Relaxed crystal structures

ScSnH (P-6m2), relaxed in r2SCAN:
{"group": "P-6m2", "cell": {"a": 3.395, "c": 4.894}, "sites": [["Sc", "1a", 0, 0, 0], ["Sn", "1d", "1/3", "2/3", 0.5], ["H", "1e", "2/3", "1/3", 0]]}

ScSnH (Pnma), relaxed in r2SCAN:
{"group": "Pnma", "cell": {"a": 7.768, "b": 3.771, "c": 6.989}, "sites": [["Sc", "4c", 0.1616, 0.25, 0.0568], ["Sn", "4c", 0.0329, 0.25, 0.6448], ["H", "4c", 0.4037, 0.25, 0.4571]]}

ScAsS (P21/m), relaxed in r2SCAN:
{"group": "P2_1/m", "cell": {"a": 3.681, "b": 3.673, "c": 8.079, "beta": 90.55}, "sites": [["Sc", "2e", 0.2415, 0.25, 0.2926], ["As", "2e", 0.7314, 0.25, 0.0015], ["S", "2e", 0.253, 0.25, 0.6237]]}
